Relaxed crystal structures

RbTl3Te4 (I422), relaxed in r2SCAN+rVV10:
{"group": "I422", "cell": {"a": 8.622, "c": 7.413}, "sites": [["Rb", "2a", 0, 0, 0], ["Tl", "2b", 0, 0, 0.5], ["Tl", "4c", 0, 0.5, 0], ["Te", "8j", 0.183, 0.683, 0.25]]}

RbTlTe2 (I4/mcm), relaxed in r2SCAN+rVV10:
{"group": "I4/mcm", "cell": {"a": 8.81, "c": 7.503}, "sites": [["Rb", "4a", 0, 0, 0.25], ["Tl", "4b", 0, 0.5, 0.25], ["Te", "8h", 0.1774, 0.6774, 0]]}

RbAg5Te3 (P4/mmm), relaxed in r2SCAN+rVV10:
{"group": "P4/mmm", "cell": {"a": 4.475, "c": 11.512}, "sites": [["Rb", "1a", 0, 0, 0], ["Ag", "1d", 0.5, 0.5, 0.5], ["Ag", "4i", 0, 0.5, 0.3224], ["Te", "1b", 0, 0, 0.5], ["Te", "2h", 0.5, 0.5, 0.1751]]}

RbTl3PbTe3 (C2/m), relaxed in r2SCAN+rVV10:
{"group": "C2/m", "cell": {"a": 12.957, "b": 12.612, "c": 9.38, "beta": 135.1}, "sites": [["Rb", "4i", 0.3095, 0, 0.3466], ["Tl", "4i", 0.0037, 0, 0.31], ["Tl", "8j", 0.3229, 0.1464, 0.6857], ["Pb", "4e", 0.25, 0.25, 0], ["Te", "4h", 0, 0.2415, 0.5], ["Te", "4i", 0.3379, 0, 1.0004], ["Te", "4g", 0, 0.1713, 0]]}

RbAgHgTe2 (I-4m2), relaxed in r2SCAN+rVV10:
{"group": "I-4m2", "cell": {"a": 4.535, "c": 15.341}, "sites": [["Rb", "2a", 0, 0, 0], ["Ag", "2c", 0, 0.5, 0.25], ["Hg", "2d", 0, 0.5, 0.75], ["Te", "4e", 0, 0, 0.3687]]}

RbAgHgTe2 (Pnma), relaxed in r2SCAN+rVV10:
{"group": "Pnma", "cell": {"a": 10.85, "b": 4.709, "c": 12.274}, "sites": [["Rb", "4c", 0.2583, 0.25, 0.3181], ["Hg", "4c", 0.0661, 0.25, 0.6267], ["Ag", "4c", 0.0737, 0.25, 0.0371], ["Te", "4c", 0.4532, 0.25, 0.6695], ["Te", "4c", 0.3373, 0.25, 0.0278]]}
